Relaxed structures from a DFT study of Mg on Zn's site at the intrinsic stacking fault on (111) in ZnTe (F-43m)

They can include metastable forms and reference structures, such as a clean host or a free molecule. Learned potentials proposed many of the starting structures, and made any amorphous part.

A guest at one site (MgTe96Zn95), relaxed in r2SCAN:
192
Lattice="12.9704 -7.4884 0 0 14.9769 0 0 0 28.2747" pbc="T T T"
Te 6.485 -3.744 2.631
Te 10.809 -3.742 2.631
Te 4.325 0 2.631
Te 8.647 0.001 2.633
Te 2.162 3.746 2.631
Te 6.485 3.745 2.631
Te 10.807 3.744 2.631
Te 0 7.489 2.631
Te 4.323 7.489 2.633
Te 8.646 7.488 2.631
Te 2.163 11.233 2.631
Te 0 0.001 2.742
Zn 8.647 -4.992 3.513
Zn 2.179 -1.257 3.545
Zn 6.486 -1.248 3.516
Zn 10.809 -1.247 3.516
Zn 0 2.516 3.545
Zn 4.324 2.497 3.514
Zn 8.647 2.497 3.516
Zn 2.162 6.241 3.516
Zn 6.485 6.241 3.516
Zn 10.792 6.231 3.545
Zn 0 9.985 3.513
Zn 4.324 9.985 3.516
Te 8.647 -4.992 6.161
Te 2.172 -1.254 6.186
Te 6.487 -1.249 6.163
Te 10.809 -1.245 6.163
Te 0 2.509 6.186
Te 4.323 2.496 6.161
Te 8.645 2.496 6.163
Te 2.161 6.243 6.163
Te 6.484 6.239 6.163
Te 10.798 6.235 6.186
Te 0 9.986 6.161
Te 4.325 9.985 6.163
Zn 10.807 -6.239 7.049
Zn 8.649 -2.496 7.044
Zn 2.163 1.25 7.049
Zn 6.484 1.247 7.044
Zn 10.808 1.251 7.044
Zn 4.322 4.993 7.044
Zn 2.162 8.739 7.044
Zn 6.486 8.736 7.044
Zn 0 12.479 7.049
Zn 4.333 -2.501 7.057
Zn 0 5.004 7.057
Zn 8.637 4.987 7.057
Te 10.808 -6.239 9.695
Te 4.327 -2.498 9.7
Te 8.648 -2.496 9.691
Te 2.163 1.249 9.695
Te 6.485 1.248 9.691
Te 10.808 1.249 9.691
Te 0 4.998 9.7
Te 4.323 4.993 9.691
Te 8.643 4.99 9.7
Te 2.162 8.738 9.691
Te 6.486 8.736 9.691
Te 0 12.48 9.695
Zn 6.489 -3.746 10.582
Zn 10.808 -3.743 10.58
Zn 0 0.001 10.579
Zn 4.324 0 10.58
Zn 8.647 0.001 10.578
Zn 2.162 3.746 10.58
Zn 6.481 3.742 10.582
Zn 10.808 3.744 10.58
Zn 0 7.494 10.582
Zn 4.323 7.489 10.578
Zn 8.646 7.489 10.58
Zn 2.162 11.233 10.58
Te 6.487 -3.745 13.237
Te 10.808 -3.744 13.235
Te 0 0 13.235
Te 4.324 0.001 13.235
Te 8.647 0 13.234
Te 2.162 3.745 13.235
Te 6.483 3.744 13.237
Te 10.809 3.744 13.235
Te 0 7.491 13.237
Te 4.323 7.489 13.234
Te 8.646 7.489 13.235
Te 2.161 11.233 13.235
Zn 10.809 -6.24 14.126
Zn 4.323 -2.496 14.123
Zn 8.647 -2.495 14.127
Zn 2.161 1.248 14.126
Zn 6.485 1.248 14.127
Zn 10.807 1.249 14.127
Zn 0 4.993 14.123
Zn 4.323 4.994 14.127
Zn 8.646 4.993 14.123
Zn 2.163 8.737 14.127
Zn 6.484 8.736 14.127
Zn 0 12.481 14.126
Te 10.809 -6.24 16.78
Te 4.322 -2.495 16.777
Te 8.647 -2.495 16.781
Te 2.162 1.249 16.78
Te 6.486 1.249 16.781
Te 10.808 1.248 16.781
Te 0 4.991 16.777
Te 4.324 4.993 16.781
Te 8.648 4.994 16.777
Te 2.162 8.737 16.781
Te 6.485 8.737 16.781
Te 0 12.482 16.78
Zn 6.483 -3.742 17.662
Zn 10.809 -3.744 17.664
Zn 0 0.001 17.666
Zn 4.323 0 17.664
Zn 8.647 0.001 17.668
Zn 2.162 3.745 17.664
Zn 6.488 3.746 17.662
Zn 10.809 3.745 17.664
Zn 0 7.486 17.662
Zn 4.324 7.489 17.668
Zn 8.647 7.489 17.664
Zn 2.162 11.233 17.665
Te 6.479 -3.74 20.305
Te 10.808 -3.745 20.309
Te 0 0 20.311
Te 4.323 0.001 20.309
Te 8.647 0 20.313
Te 2.162 3.744 20.309
Te 6.492 3.749 20.305
Te 10.81 3.745 20.309
Te 0 7.481 20.305
Te 4.323 7.489 20.313
Te 8.647 7.49 20.309
Te 2.161 11.233 20.309
Zn 8.64 -4.988 21.179
Zn 2.162 -1.248 21.193
Zn 6.484 -1.246 21.193
Zn 10.808 -1.25 21.193
Zn 0 2.497 21.192
Zn 4.331 2.501 21.179
Zn 8.649 2.497 21.193
Zn 2.162 6.239 21.193
Zn 6.487 6.243 21.193
Zn 10.808 6.241 21.193
Zn 0 9.977 21.179
Zn 4.321 9.986 21.193
Te 8.631 -4.983 23.822
Te 10.808 -1.252 23.84
Te 2.161 -1.247 23.839
Te 6.482 -1.245 23.84
Te 0 2.496 23.839
Te 4.339 2.506 23.822
Te 8.651 2.498 23.84
Te 2.162 6.237 23.84
Te 6.489 6.244 23.84
Te 10.809 6.241 23.839
Te 0 9.967 23.822
Te 4.319 9.987 23.84
Zn 10.789 -6.229 24.695
Zn 4.322 -2.495 24.726
Zn 8.643 -2.493 24.722
Zn 10.809 1.244 24.722
Zn 2.181 1.259 24.696
Zn 6.489 1.251 24.722
Zn 0 4.991 24.725
Zn 4.327 4.995 24.722
Zn 8.649 4.994 24.726
Zn 2.162 8.733 24.722
Zn 6.481 8.739 24.722
Zn 0 12.459 24.696
Te 10.721 -6.19 27.335
Te 2.249 1.299 27.336
Te 0 12.38 27.336
Te 4.32 -2.494 27.374
Te 8.631 -2.483 27.37
Te 10.806 1.229 27.37
Te 6.504 1.256 27.37
Te 0 4.99 27.374
Te 4.339 5.005 27.37
Te 8.65 4.995 27.374
Te 2.165 8.717 27.37
Te 6.466 8.744 27.37
Zn 6.48 -3.741 28.258
Zn 10.79 -3.717 28.257
Mg 0 0 28.259
Zn 4.356 0.003 28.257
Zn 8.647 0.001 28.261
Zn 6.49 3.747 28.258
Zn 10.794 3.715 28.256
Zn 2.18 3.772 28.257
Zn 0 7.483 28.258
Zn 4.323 7.489 28.261
Zn 8.615 7.492 28.256
Zn 2.176 11.204 28.257
